Relaxed point defects in AlLiP2Se6 (P-31c)

Each is one defect in a periodic cell, named by the atoms that it adds and removes. Nearby atoms may have rearranged, and its site needn't be the most stable one. Unless it was free, the lattice is the bulk crystal's, which may come from another functional.

Se in place of one Li atom (Al6Li5P12Se37, charge +2, atomic moments summing to 0.7 μB), relaxed in r2SCAN+rVV10:
60
Lattice="9.4228 5.4403 0 0 10.8806 0 0 0 13.4122" pbc="T T T"
Se 4.451 10.617 1.442
Se 7.401 5.345 1.648
Se 7.389 9.122 1.639
Se 1.006 9.197 1.649
Se 7.236 12.571 1.642
Se 0.979 1.671 1.696
Se 1.227 5.369 1.684
Se 4.081 7.093 1.698
Se 4.098 3.738 1.75
P 3.139 9.01 2.187
P 0.052 3.637 2.301
P 6.289 14.429 2.271
Li 0.014 7.249 3.347
Al 6.309 10.8 3.266
Al 9.332 16.253 3.339
Se 3.108 1.794 3.352
Al 3.098 5.509 3.443
Li 6.297 7.235 3.364
P 3.198 9.096 4.391
P 6.249 3.657 4.461
P 9.401 9.081 4.503
Se 5.277 9.231 5.015
Se 8.2 10.846 4.989
Se 1.929 10.889 4.965
Se 5.287 12.582 4.994
Se 5.09 5.409 5.065
Se 8.506 7.141 5.051
Se 2.201 7.258 5.07
Se 8.358 14.598 5.07
Se 2.013 4.001 5.268
Se 1.033 1.67 8.377
Se 4.07 3.71 8.395
Se 1.184 5.486 8.409
Se 7.475 5.48 8.405
Se 4.174 7.119 8.387
Se 7.213 9.144 8.398
Se 0.938 9.157 8.375
Se 4.327 10.915 8.388
Se 7.302 12.559 8.36
P 9.411 12.692 8.948
P 6.281 7.235 8.976
P 3.14 12.677 8.963
Al 3.156 5.438 10.068
Li 3.136 9.058 10.059
Li 9.42 9.058 10.065
Al 0.012 10.869 10.059
Al 6.286 10.877 10.05
Li 6.286 14.503 10.058
P 0 7.262 11.145
P 6.287 7.242 11.174
P 3.148 12.693 11.158
Se 2.211 3.705 11.74
Se 5.111 5.472 11.748
Se 2.12 7.104 11.72
Se 8.415 7.091 11.733
Se 5.346 9.139 11.736
Se 1.966 10.93 11.737
Se 8.245 10.935 11.719
Se 5.272 12.542 11.723
Se 8.482 14.588 11.733

Se in place of one Al atom (Al5Li6P12Se37, charge -1), relaxed in r2SCAN+rVV10:
60
Lattice="9.4228 5.4403 0 0 10.8806 0 0 0 13.4122" pbc="T T T"
Se 1.01 2.136 1.093
Se 4.218 3.787 1.68
Se 7.517 5.384 1.722
Se 4.184 7.145 1.714
Se 1.113 9.134 1.658
Se 7.293 9.287 1.664
Se 4.31 10.814 1.675
Se 7.249 12.656 1.736
Se 1.111 5.64 1.814
P 0.04 3.718 2.084
P 3.205 9.023 2.258
P 6.328 3.661 2.369
Li 2.969 1.794 3.105
Al 3.138 5.403 3.337
Li 6.369 7.177 3.355
Al 6.289 10.911 3.359
Se 0.293 10.878 3.498
Li 9.36 12.818 3.513
P 0.002 3.593 4.321
P 3.227 8.988 4.473
P 6.226 14.405 4.588
Se 2.099 3.686 4.937
Se 5.062 12.539 4.87
Se 2.199 7.153 5.048
Se 5.338 9.099 5.008
Se 8.266 10.788 5.009
Se 5.05 5.344 5.052
Se 8.526 7.154 5.064
Se 2.187 10.797 5.174
Se 8.106 14.297 5.524
Se 4.08 3.698 8.328
Se 1.025 1.672 8.372
Se 1.153 5.487 8.367
Se 7.439 5.49 8.374
Se 4.156 7.137 8.355
Se 0.889 9.145 8.394
Se 7.195 9.167 8.413
Se 4.321 10.915 8.421
Se 7.258 12.52 8.439
P 3.137 12.69 8.95
P 6.262 7.254 8.953
P 9.379 12.671 8.973
Al 3.145 5.434 9.992
Li 6.263 3.629 10.055
Al 9.39 5.449 10.055
Li 3.118 9.071 10.055
Li 9.404 9.071 10.065
Al 6.282 10.874 10.121
P 3.134 1.854 11.142
P 6.262 7.255 11.14
P 9.415 12.696 11.167
Se 2.207 3.769 11.675
Se 5.078 5.497 11.697
Se 2.124 7.109 11.691
Se 8.376 7.116 11.721
Se 5.315 9.139 11.743
Se 1.944 10.969 11.715
Se 8.481 14.594 11.749
Se 8.256 10.931 11.784
Se 5.244 12.563 11.75

Se in place of one Al atom (Al5Li6P12Se37, charge -3), loosely relaxed in r2SCAN+rVV10:
60
Lattice="9.4228 5.4403 0 0 10.8806 0 0 0 13.4122" pbc="T T T"
Se 1.142 8.681 0.257
Se 1.031 2.11 1.45
Se 7.548 5.446 1.741
Se 4.194 3.882 1.799
Se 7.368 9.385 1.763
Se 4.397 10.931 1.831
Se 7.249 12.741 1.78
Se 1.202 5.714 1.856
Se 4.177 7.341 1.871
P 0.098 3.823 2.265
Se 1.007 9.716 2.325
P 6.341 3.78 2.351
P 3.261 9.215 2.568
Li 3.027 1.882 3.375
Al 3.201 5.578 3.448
Li 6.542 7.28 3.494
Al 6.383 11.005 3.485
Li 0.013 7.494 3.577
P 0.034 3.728 4.479
P 6.338 3.684 4.569
P 3.336 9.236 4.738
Se 2.157 3.885 5.036
Se 5.235 12.693 5
Se 5.147 5.469 5.108
Se 8.637 7.31 5.113
Se 8.375 11.023 5.053
Se 2.333 7.305 5.172
Se 5.494 9.226 5.167
Se 2.115 10.912 5.276
Se 8.311 14.656 5.332
Se 3.978 3.645 8.214
Se 1.062 5.418 8.211
Se 7.181 12.432 8.263
Se 7.427 5.485 8.427
Se 4.125 7.138 8.354
Se 0.812 9.117 8.405
Se 0.945 1.551 8.505
Se 7.146 9.128 8.475
Se 4.209 10.853 8.451
P 9.286 12.602 8.827
P 3.069 1.775 9.008
P 6.221 7.214 9.005
Al 3.068 5.352 9.84
Li 6.121 14.401 9.814
Li 2.993 9.044 10.139
Li 9.367 8.982 10.071
Al 6.142 10.846 10.102
Al 9.359 16.17 10.268
P 9.26 12.596 11.004
P 3.025 1.757 11.168
P 6.194 7.22 11.201
Se 2.007 6.976 11.479
Se 8.104 14.405 11.513
Se 2.176 3.75 11.59
Se 4.958 5.465 11.669
Se 8.16 10.84 11.682
Se 5.189 12.584 11.675
Se 8.306 7.032 11.821
Se 5.218 9.1 11.789
Se 1.796 10.631 12.109

Se in place of one Al atom (Al5Li6P12Se37, charge -5), loosely relaxed in r2SCAN+rVV10:
60
Lattice="9.4228 5.4403 0 0 10.8806 0 0 0 13.4122" pbc="T T T"
Se 0.939 1.915 1.324
Se 1.131 9.119 1.481
Se 4.334 10.742 1.536
Se 4.103 3.703 1.646
Se 7.451 5.305 1.587
Se 4.221 7.071 1.592
Se 7.332 9.275 1.575
Se 1.103 5.568 1.694
Se 7.198 12.63 1.666
P 0.044 3.665 2.109
P 3.169 8.935 2.124
P 6.254 3.661 2.207
Li 3.012 1.771 3.068
Al 3.115 5.465 3.244
Li 6.411 7.167 3.193
Al 6.238 10.887 3.267
Li 9.417 12.918 3.32
Se 1.485 10.777 4.179
P 9.358 9.088 4.332
P 3.101 9.186 4.368
P 6.209 14.424 4.42
Se 5.33 9.088 4.755
Se 2.057 3.792 4.901
Se 2.213 7.235 4.942
Se 8.263 10.935 4.862
Se 5.087 12.549 4.863
Se 5.024 5.336 4.951
Se 8.462 7.26 5.004
Se 8.171 14.502 5.213
Se 2.65 10.763 6.287
Se 0.859 9.08 8.142
Se 1.119 5.451 8.307
Se 7.404 5.509 8.338
Se 4.124 7.137 8.347
Se 7.226 12.442 8.331
Se 3.993 3.624 8.528
Se 7.133 9.196 8.478
Se 1.049 1.761 8.64
Se 4.277 10.962 8.761
P 9.333 12.641 8.854
P 6.222 7.268 8.972
P 3.088 1.825 9.535
Li 6.209 3.587 9.922
Al 3.068 5.422 10.026
Li 2.964 9.115 10.002
Al 9.399 16.241 9.967
Li 0.022 3.604 10.156
Al 6.254 10.972 10.276
P 9.363 12.684 11.043
P 6.238 7.267 11.173
Se 2.078 7.225 11.559
Se 1.683 10.677 11.595
Se 8.283 14.503 11.561
Se 2.119 3.951 11.729
Se 5.042 5.51 11.683
Se 8.354 7.038 11.707
Se 8.334 10.866 11.726
Se 5.518 12.794 11.703
P 3.119 1.861 11.798
Se 5.263 9.134 11.787

Se in place of one Al atom (Al5Li6P12Se37, charge -2, atomic moments summing to 0.6 μB), loosely relaxed in r2SCAN+rVV10:
60
Lattice="9.4228 5.4403 0 0 10.8806 0 0 0 13.4122" pbc="T T T"
Se 1.194 8.742 0.408
Se 1.025 2.048 1.508
Se 7.546 5.44 1.749
Se 4.193 3.861 1.797
Se 7.372 9.371 1.8
Se 7.267 12.73 1.784
Se 1.205 5.676 1.875
Se 4.174 7.332 1.893
Se 4.403 10.913 1.88
P 0.102 3.786 2.289
P 6.346 3.774 2.334
Se 1.051 9.676 2.479
P 3.329 9.189 2.658
Li 3.041 1.873 3.424
Al 3.221 5.537 3.466
Li 6.562 7.251 3.491
Al 6.405 11.008 3.512
Li 0.01 7.409 3.626
P 0.047 3.701 4.507
P 6.347 3.672 4.549
P 3.392 9.188 4.82
Se 5.252 12.691 5.026
Se 2.169 3.853 5.071
Se 5.162 5.452 5.111
Se 8.649 7.28 5.118
Se 8.393 11.005 5.078
Se 2.346 7.265 5.199
Se 5.545 9.179 5.224
Se 2.172 10.869 5.342
Se 8.336 14.651 5.287
Se 0.924 1.659 8.35
Se 3.984 3.631 8.3
Se 1.027 5.419 8.263
Se 7.335 5.482 8.305
Se 4.083 7.112 8.322
Se 0.827 9.103 8.333
Se 7.161 12.464 8.29
Se 7.126 9.132 8.433
Se 4.228 10.864 8.4
P 9.271 12.624 8.842
P 3.029 12.628 8.938
P 6.173 7.224 8.965
Li 6.139 3.551 9.905
Al 3.025 5.371 9.893
Al 9.266 5.391 9.986
Li 3.019 9.017 10.034
Li 9.304 9.009 10.058
Al 6.154 10.827 10.083
P 9.256 12.646 11.019
P 3.02 1.797 11.129
P 6.156 7.214 11.158
Se 1.991 7.003 11.536
Se 8.229 14.524 11.521
Se 2.104 3.711 11.66
Se 4.937 5.462 11.678
Se 8.284 7.039 11.715
Se 1.827 10.911 11.708
Se 8.121 10.908 11.719
Se 5.128 12.523 11.73
Se 5.21 9.095 11.773

Se in place of one P atom (Al6Li6P11Se37, charge +1), loosely relaxed in r2SCAN+rVV10:
60
Lattice="9.4228 5.4403 0 0 10.8806 0 0 0 13.4122" pbc="T T T"
Se 4.453 10.632 1.517
Se 3.839 7.056 1.552
Se 1.01 9.329 1.617
Se 1.03 1.52 1.659
Se 4.211 3.763 1.733
Se 7.471 5.415 1.694
Se 1.574 5.558 1.651
Se 6.683 9.413 1.653
Se 7.25 12.617 1.723
Se 9.412 9.054 1.987
P 3.084 9.01 2.226
P 6.328 14.518 2.283
Li 0.078 7.272 3.319
Li 3.169 1.834 3.392
Al 9.396 5.446 3.412
Li 6.225 7.282 3.352
Al 3.186 5.345 3.521
Al 6.351 10.97 3.516
P 0.019 3.622 4.339
P 3.151 9.067 4.439
P 6.326 3.652 4.476
Se 2.094 3.663 5.033
Se 8.444 7.221 4.952
Se 1.99 10.834 5.006
Se 8.366 10.853 4.98
Se 5.14 5.414 5.076
Se 2.217 7.18 5.053
Se 5.235 9.204 5.063
Se 5.352 12.637 5.067
Se 8.432 14.627 5.065
Se 1.02 1.674 8.34
Se 4.061 3.717 8.347
Se 1.179 5.48 8.348
Se 7.468 5.482 8.341
Se 4.168 7.112 8.334
Se 7.209 9.156 8.344
Se 4.317 10.928 8.344
Se 7.307 12.549 8.33
Se 0.923 9.154 8.353
P 3.13 1.806 8.92
P 6.278 7.241 8.911
P 9.413 12.683 8.919
Li 6.276 3.624 10.011
Al 3.131 5.437 10.017
Al 9.414 5.437 10.021
Li 3.128 9.063 9.984
Li 9.416 9.065 10.018
Al 6.274 10.874 10.012
P 3.138 1.818 11.116
P 6.279 7.255 11.106
P 9.414 12.697 11.115
Se 2.196 3.704 11.714
Se 5.097 5.492 11.686
Se 2.117 7.119 11.662
Se 8.397 7.114 11.697
Se 5.311 9.139 11.66
Se 1.964 10.925 11.672
Se 8.239 10.931 11.699
Se 5.263 12.543 11.688
Se 8.473 14.587 11.705

Se in place of one P atom (Al6Li6P11Se37, charge -1), relaxed in r2SCAN+rVV10:
60
Lattice="9.4228 5.4403 0 0 10.8806 0 0 0 13.4122" pbc="T T T"
Se 1.066 1.466 1.707
Se 4.161 3.814 1.686
Se 7.458 5.355 1.693
Se 1.44 5.725 1.736
Se 9.388 9.061 1.712
Se 7.253 12.577 1.658
Se 4.228 7.286 1.791
Se 6.896 8.996 1.786
Se 1.018 9.11 1.785
Se 4.165 10.922 1.763
P 6.284 14.464 2.234
P 3.137 9.089 2.369
Al 6.236 10.828 3.274
Li 3.077 1.829 3.386
Al 3.173 5.516 3.361
Li 0.079 7.214 3.383
Al 0.004 10.853 3.358
Li 6.28 7.256 3.516
P 0.005 3.646 4.131
P 6.291 14.484 4.435
P 3.138 9.1 4.571
Se 8.256 10.808 4.827
Se 2.061 3.765 4.878
Se 8.519 7.224 4.9
Se 5.368 12.575 5.006
Se 5.101 5.359 5.051
Se 2.257 7.177 5.147
Se 1.912 10.831 5.124
Se 8.387 14.64 5.053
Se 5.229 9.264 5.157
Se 1.021 1.689 8.388
Se 4.055 3.719 8.393
Se 1.179 5.482 8.405
Se 7.472 5.494 8.398
Se 4.177 7.122 8.372
Se 0.921 9.149 8.389
Se 7.214 9.158 8.401
Se 4.318 10.936 8.389
Se 7.309 12.552 8.37
P 3.128 1.808 8.974
P 6.277 7.249 8.974
P 9.411 12.683 8.971
Li 3.136 9.067 10.04
Li 6.274 3.628 10.064
Al 3.144 5.447 10.066
Li 9.419 9.066 10.08
Al 0.005 10.879 10.066
Al 6.277 10.882 10.063
P 3.136 1.818 11.167
P 0.003 7.261 11.165
P 6.276 7.268 11.167
Se 2.13 7.118 11.711
Se 8.399 7.106 11.74
Se 5.329 9.161 11.726
Se 1.965 10.923 11.724
Se 8.243 10.937 11.748
Se 5.259 12.55 11.737
Se 2.203 3.71 11.759
Se 5.101 5.502 11.751
Se 8.483 14.59 11.751

Se in place of one P atom (Al6Li6P11Se37, charge -3), relaxed in r2SCAN+rVV10:
60
Lattice="9.4228 5.4403 0 0 10.8806 0 0 0 13.4122" pbc="T T T"
Se 0.013 3.554 1.63
Se 7.501 5.322 1.644
Se 7.295 12.543 1.604
Se 1.146 1.416 1.667
Se 4.203 3.763 1.659
Se 1.485 5.667 1.698
Se 4.265 7.243 1.724
Se 6.944 8.96 1.719
Se 1.062 9.061 1.739
Se 4.21 10.884 1.725
P 6.33 14.428 2.189
P 3.183 9.046 2.318
Al 6.284 10.787 3.222
Al 3.223 5.464 3.319
Li 0.145 7.167 3.35
Al 0.06 10.816 3.307
Li 6.323 7.211 3.443
Li 3.137 12.675 3.36
P 0.048 3.603 4.056
P 6.339 14.447 4.388
P 3.191 9.059 4.519
Se 2.091 3.724 4.841
Se 8.557 7.185 4.831
Se 8.299 10.763 4.768
Se 5.158 5.331 5.002
Se 5.412 12.54 4.959
Se 8.43 14.613 5.017
Se 2.324 7.135 5.11
Se 5.285 9.222 5.094
Se 1.967 10.785 5.081
Se 0.983 1.657 8.24
Se 3.957 3.737 8.209
Se 4.319 10.963 8.266
Se 1.112 5.544 8.358
Se 0.868 9.215 8.43
Se 7.267 12.6 8.36
Se 4.221 7.145 8.523
Se 7.13 9.12 8.549
Se 7.406 5.573 8.622
P 3.084 1.814 8.798
P 9.36 12.751 8.979
P 6.234 7.273 9.472
Li 9.349 9.095 9.925
Li 6.15 3.745 10.02
Al 3.097 5.427 10.009
Li 3.18 9.06 10.001
Al 6.218 10.904 10.064
Al 9.383 5.569 10.163
P 3.091 1.845 11
P 9.383 12.763 11.181
Se 2.007 3.653 11.556
Se 4.829 5.297 11.635
Se 8.676 7.372 11.639
Se 2.072 10.881 11.589
Se 5.213 12.719 11.579
Se 2.096 7.111 11.693
Se 5.194 9.379 11.677
Se 8.207 10.987 11.726
P 6.262 7.315 11.751
Se 8.416 14.65 11.769

Se in place of one P atom (Al6Li6P11Se37, charge -5), loosely relaxed in r2SCAN+rVV10:
60
Lattice="9.4228 5.4403 0 0 10.8806 0 0 0 13.4122" pbc="T T T"
Se 0.034 3.817 1.316
Se 1.668 5.783 1.477
Se 4.181 3.825 1.633
Se 7.259 12.551 1.62
Se 0.962 1.561 1.689
Se 7.515 5.335 1.741
Se 6.937 8.94 1.669
Se 4.304 7.315 1.865
Se 1.025 9.176 1.889
Se 4.191 10.956 1.868
P 6.3 14.44 2.216
P 3.174 9.1 2.399
Al 6.357 10.706 3.248
Al 3.098 5.419 3.344
Li 0.119 7.041 3.274
Li 2.981 1.923 3.371
Al 9.391 5.511 3.515
Li 6.444 7.256 3.585
P 9.299 8.839 4.037
P 6.288 14.425 4.416
P 3.171 9.082 4.598
Se 8.266 10.727 4.836
Se 1.99 3.789 4.898
Se 5.316 12.547 4.919
Se 5.116 5.327 4.996
Se 8.39 14.468 5.009
Se 2.276 7.135 5.126
Se 5.273 9.21 5.166
Se 1.941 10.81 5.188
Se 8.489 7.002 5.294
Se 4.008 3.717 8.236
Se 1.028 1.661 8.265
Se 4.343 10.958 8.297
Se 1.137 5.52 8.38
Se 0.881 9.204 8.426
Se 7.286 12.58 8.373
Se 7.402 5.534 8.625
Se 4.254 7.117 8.552
Se 7.165 9.097 8.551
P 3.119 1.811 8.844
P 9.383 12.732 8.978
P 6.273 7.252 9.495
Li 9.381 9.069 9.943
Al 3.128 5.396 10.038
Li 3.212 9.061 10.006
Li 6.169 3.724 10.052
Al 9.396 5.565 10.143
Al 6.256 10.878 10.078
P 3.121 1.844 11.042
P 9.409 12.755 11.174
Se 2.025 3.64 11.609
Se 4.864 5.271 11.641
Se 8.701 7.33 11.645
Se 2.087 10.88 11.606
Se 5.246 12.689 11.615
Se 2.121 7.14 11.659
Se 5.231 9.376 11.68
Se 8.241 10.979 11.732
P 6.304 7.307 11.777
Se 8.465 14.644 11.765

Se in place of one P atom (Al6Li6P11Se37, charge -2, atomic moments summing to 0.6 μB), relaxed in r2SCAN+rVV10:
60
Lattice="9.4228 5.4403 0 0 10.8806 0 0 0 13.4122" pbc="T T T"
Se 7.491 5.327 1.646
Se 7.295 12.542 1.613
Se 1.128 1.433 1.671
Se 0.006 3.573 1.657
Se 4.201 3.773 1.667
Se 1.494 5.672 1.701
Se 4.264 7.251 1.736
Se 6.931 8.944 1.737
Se 1.055 9.074 1.744
Se 4.202 10.888 1.727
P 6.329 14.429 2.195
P 3.176 9.052 2.324
Al 6.276 10.782 3.223
Al 3.22 5.477 3.33
Li 0.136 7.173 3.344
Al 0.045 10.822 3.31
Li 3.13 12.678 3.36
Li 6.317 7.209 3.47
P 0.041 3.609 4.077
P 6.338 14.45 4.395
P 3.182 9.062 4.526
Se 2.089 3.731 4.845
Se 8.292 10.771 4.777
Se 8.556 7.188 4.851
Se 5.148 5.328 5.01
Se 5.413 12.54 4.96
Se 8.429 14.612 5.02
Se 2.304 7.141 5.113
Se 5.273 9.228 5.109
Se 1.954 10.79 5.077
Se 0.987 1.681 8.298
Se 3.983 3.751 8.298
Se 4.31 10.977 8.316
Se 1.133 5.528 8.38
Se 4.186 7.145 8.448
Se 0.881 9.199 8.398
Se 7.272 12.594 8.354
Se 7.416 5.554 8.5
Se 7.157 9.153 8.459
P 3.087 1.83 8.874
P 9.37 12.733 8.966
P 6.242 7.283 9.225
Li 6.192 3.718 10.025
Al 3.103 5.453 10.049
Li 3.153 9.077 10.002
Li 9.352 9.082 9.99
Al 6.235 10.914 10.05
Al 9.392 5.506 10.097
P 3.093 1.842 11.073
P 9.385 12.747 11.163
P 6.252 7.315 11.461
Se 2.026 10.895 11.637
Se 5.216 12.671 11.638
Se 2.062 3.682 11.651
Se 4.955 5.387 11.675
Se 2.09 7.14 11.698
Se 8.555 7.241 11.67
Se 5.232 9.319 11.682
Se 8.209 10.977 11.728
Se 8.431 14.632 11.749

Se in place of one P atom (Al6Li6P11Se37, charge -4, atomic moments summing to 0.6 μB), loosely relaxed in r2SCAN+rVV10:
60
Lattice="9.4228 5.4403 0 0 10.8806 0 0 0 13.4122" pbc="T T T"
Se 9.356 9.038 1.306
Se 1.072 1.49 1.619
Se 7.265 12.552 1.64
Se 4.161 3.793 1.703
Se 7.475 5.331 1.676
Se 1.487 5.651 1.678
Se 6.893 8.959 1.655
Se 4.225 7.24 1.824
Se 1.021 9.104 1.833
Se 4.19 10.903 1.817
P 6.296 14.441 2.221
P 3.155 9.058 2.375
Al 6.341 10.747 3.265
Al 0.015 0.047 3.356
Li 3.045 1.894 3.404
Al 3.121 5.423 3.417
Li 0.088 7.109 3.373
Li 6.371 7.243 3.488
P 0.049 3.594 4.101
P 6.315 14.457 4.422
P 3.163 9.078 4.572
Se 8.259 10.76 4.898
Se 2.082 3.784 5.047
Se 5.158 5.361 5.013
Se 8.54 7.165 4.99
Se 5.371 12.558 4.958
Se 8.412 14.595 5.016
Se 5.267 9.22 5.131
Se 1.942 10.821 5.115
Se 2.279 7.158 5.171
Se 1.021 1.666 8.259
Se 4.016 3.725 8.255
Se 4.334 10.962 8.285
Se 1.143 5.524 8.406
Se 0.894 9.197 8.446
Se 7.293 12.592 8.388
Se 7.156 9.106 8.548
Se 7.407 5.551 8.599
Se 4.244 7.121 8.556
P 3.115 1.816 8.834
P 9.388 12.73 9.002
P 6.267 7.26 9.484
Li 9.374 9.07 9.948
Li 6.179 3.728 10.043
Li 3.209 9.049 10.025
Al 3.136 5.402 10.059
Al 9.394 5.554 10.133
Al 6.24 10.887 10.071
P 3.11 1.837 11.035
P 9.408 12.748 11.204
Se 2.026 3.64 11.608
Se 8.693 7.315 11.631
Se 2.079 10.872 11.595
Se 5.235 12.692 11.604
Se 4.877 5.267 11.66
Se 2.118 7.108 11.714
Se 5.229 9.38 11.673
Se 8.221 10.982 11.743
P 6.293 7.306 11.767
Se 8.461 14.645 11.769

Li in place of one Al atom (Al13Li15P28Se84, charge -2), relaxed in r2SCAN+rVV10:
140
Lattice="6.2819 0 -13.4122 3.1409 16.3208 0 15.7047 5.4403 0" pbc="T T T"
Se 7.254 1.824 -11.837
Se 19.93 5.377 -11.832
Se 19.784 12.614 -11.755
Se 10.511 14.57 -11.833
Se 16.729 14.645 -11.754
Se 20.023 16.275 -11.755
Se 10.431 3.738 -11.721
Se 13.72 5.406 -11.705
Se 7.433 5.471 -11.697
Se 10.382 7.185 -11.705
Se 16.674 7.171 -11.723
Se 7.314 9.212 -11.716
Se 13.588 9.18 -11.704
Se 19.888 9.209 -11.717
Se 16.884 10.825 -11.721
Se 10.586 10.862 -11.722
Se 13.582 12.595 -11.696
Se 13.734 16.259 -11.719
Se 16.634 18.056 -11.718
Se 22.913 18.067 -11.719
Se 19.816 20.026 -11.694
P 6.323 3.627 -11.164
P 12.54 14.476 -11.164
P 18.846 14.512 -11.185
P 21.969 19.99 -11.163
P 12.546 3.632 -11.146
P 9.434 9.085 -11.145
P 15.712 9.054 -11.147
Li 9.305 1.748 -10.054
Al 9.386 5.431 -10.061
Al 15.732 5.416 -10.06
Li 18.965 7.185 -10.056
Li 6.284 7.265 -10.067
Al 12.574 10.918 -10.061
Al 18.883 10.861 -10.058
Li 15.712 12.688 -10.068
Li 9.423 12.831 -10.055
Li 9.426 16.322 -10.064
Al 15.666 16.299 -10.058
Al 21.987 16.367 -10.057
Li 18.836 18.132 -10.067
Li 12.564 7.255 -10.034
P 6.247 3.623 -8.954
P 12.546 3.616 -8.95
P 15.723 9.058 -8.952
P 12.578 14.538 -8.954
P 18.845 14.507 -8.988
P 22.008 19.92 -8.953
P 9.421 9.086 -8.95
Se 8.382 3.777 -8.394
Se 14.659 3.756 -8.372
Se 11.38 5.393 -8.389
Se 17.666 5.374 -8.397
Se 5.133 5.465 -8.428
Se 8.479 7.184 -8.376
Se 14.763 7.157 -8.392
Se 11.541 9.211 -8.385
Se 17.839 9.172 -8.385
Se 14.545 10.82 -8.375
Se 8.265 10.863 -8.385
Se 11.637 12.61 -8.399
Se 17.891 12.61 -8.417
Se 14.728 14.583 -8.425
Se 20.959 14.634 -8.412
Se 17.679 16.278 -8.415
Se 14.722 18.043 -8.389
Se 20.966 18.033 -8.429
Se 5.317 1.812 -8.291
Se 8.331 14.583 -8.282
Se 11.477 16.246 -8.285
Se 4.087 3.727 -5.024
Se 10.375 3.711 -5.023
Se 7.453 5.486 -5.026
Se 13.736 5.488 -5.022
Se 4.165 7.123 -5.024
Se 10.447 7.12 -5.033
Se 16.73 7.124 -5.024
Se 7.227 9.157 -5.019
Se 13.511 9.155 -5.019
Se 10.59 10.927 -5.022
Se 16.875 10.931 -5.027
Se 7.299 12.556 -5.025
Se 13.588 12.561 -5.026
Se 10.368 14.594 -5.027
Se 16.653 14.599 -5.018
Se 7.448 16.371 -5.033
Se 13.746 16.365 -5.017
Se 20.016 16.364 -5.027
Se 10.451 18 -5.038
Se 16.733 18.001 -5.023
Se 19.793 20.038 -5.02
P 3.144 1.822 -4.452
P 9.415 12.696 -4.451
P 15.703 12.697 -4.45
P 12.563 18.13 -4.452
P 6.281 7.254 -4.449
P 12.56 7.254 -4.449
P 18.849 18.134 -4.447
Li 6.28 3.622 -3.36
Al 3.14 5.432 -3.35
Al 9.424 5.437 -3.356
Li 9.422 9.068 -3.353
Al 12.559 10.878 -3.352
Li 6.281 14.511 -3.353
Li 12.56 14.509 -3.357
Li 18.845 14.509 -3.351
Al 9.417 16.322 -3.363
Al 15.707 5.442 -3.342
Li 15.706 9.064 -3.349
Al 6.28 10.886 -3.349
Al 15.703 16.324 -3.345
Li 15.706 19.947 -3.348
P 3.136 1.817 -2.258
P 12.56 7.247 -2.254
P 6.28 7.251 -2.254
P 9.417 12.69 -2.257
P 15.704 12.692 -2.255
P 12.563 18.133 -2.258
P 18.849 18.134 -2.253
Se 5.257 1.685 -1.687
Se 2.197 3.718 -1.678
Se 8.473 3.707 -1.683
Se 5.11 5.482 -1.676
Se 11.38 5.48 -1.684
Se 8.4 7.121 -1.685
Se 14.677 7.125 -1.675
Se 5.338 9.148 -1.677
Se 11.615 9.146 -1.681
Se 8.25 10.92 -1.675
Se 14.53 10.922 -1.681
Se 5.264 12.56 -1.68
Se 11.538 12.563 -1.685
Se 17.823 12.565 -1.682
Se 8.477 14.589 -1.68
Se 14.759 14.587 -1.676
Se 5.111 16.366 -1.674
Se 11.386 16.365 -1.684
Se 17.674 16.364 -1.678
Se 14.679 18.006 -1.675
Se 17.901 20.028 -1.673
